Relaxed surfaces of ZrCu2P2 (P-3m1)

Miller indices refer to the conventional cell with roughly a = 3.8 Å, c = 6.2 Å. A slab's termination, or an adsorbate's site, needn't be the most stable one. Unless it was free, the lattice is the bulk crystal's, which may come from another functional.

A (10-11) slab (6 Cu, 6 P and 3 Zr atoms), relaxed in r2SCAN:
15
Lattice="3.7989 0 0 1.8995 6.9841 0 0 0 22.5759" pbc="T T F"
P 3.798 0.235 8.061
Cu 1.899 1.368 8.085
P 1.898 3.619 8.519
Zr 3.799 5.481 8.587
Cu 3.798 2.533 9.225
Cu 1.9 6.9 10.391
P 3.799 5.771 11.11
Zr 1.899 3.885 11.288
P 3.798 1.998 11.465
Cu 1.899 0.869 12.185
Cu 3.8 5.237 13.351
Zr 3.799 2.288 13.989
P 1.9 4.15 14.057
P 1.9 0.55 14.515
Cu 1.9 6.401 14.491

A (10-11) slab with Cl added as an adsorbate (1 Cl, 12 Cu, 12 P and 6 Zr atoms), relaxed in r2SCAN with the first 16 atoms held:
31
Lattice="1.8995 6.9841 0 -7.5978 0 0 0 0 22.5759" pbc="T T F"
P -3.799 0.235 6.811
P 0 0.235 6.811
Cu -5.699 1.368 6.835
Cu -1.9 1.368 6.835
P -5.699 3.619 7.269
P -1.9 3.619 7.269
Zr -3.799 5.481 7.337
Zr 0 5.481 7.337
Cu -3.8 2.533 7.975
Cu -0.001 2.533 7.975
Cu -5.698 6.9 9.141
Cu -1.899 6.9 9.141
P -3.798 5.771 9.86
P 0 5.771 9.86
Zr -5.698 3.885 10.038
Zr -1.899 3.885 10.038
P -3.801 2.032 10.239
P -0.002 1.994 10.226
Cu -5.673 0.9 10.96
Cu -1.93 0.903 10.962
Cu -3.795 5.242 12.115
Cu -0.003 5.3 12.091
P -5.729 4.179 12.749
Zr -0.001 2.298 12.762
P -1.867 4.182 12.756
Zr -3.802 2.352 13.098
P -5.712 0.533 13.262
P -1.886 0.537 13.267
Cu -5.696 6.389 13.298
Cu -1.901 6.409 13.296
Cl -3.801 2.819 15.44

A (10-11) slab (12 Cu, 12 P and 6 Zr atoms), relaxed in r2SCAN with the first 16 atoms held:
30
Lattice="1.8995 6.9841 0 -7.5978 0 0 0 0 22.5759" pbc="T T F"
P -3.799 0.235 6.811
P 0 0.235 6.811
Cu -5.699 1.368 6.835
Cu -1.9 1.368 6.835
P -5.699 3.619 7.269
P -1.9 3.619 7.269
Zr -3.799 5.481 7.337
Zr 0 5.481 7.337
Cu -3.8 2.533 7.975
Cu -0.001 2.533 7.975
Cu -5.698 6.9 9.141
Cu -1.899 6.9 9.141
P -3.798 5.771 9.86
P 0 5.771 9.86
Zr -5.698 3.885 10.038
Zr -1.899 3.885 10.038
P -3.799 1.998 10.216
P 0 1.999 10.216
Cu -5.7 0.869 10.933
Cu -1.899 0.869 10.933
Cu -3.797 5.239 12.102
Cu -0.001 5.24 12.102
Zr -3.799 2.287 12.738
Zr 0.001 2.288 12.738
P -1.9 4.15 12.808
P -5.699 4.151 12.805
Cu -5.699 6.402 13.236
P -5.699 0.549 13.262
P -1.901 0.549 13.262
Cu -1.901 6.399 13.251
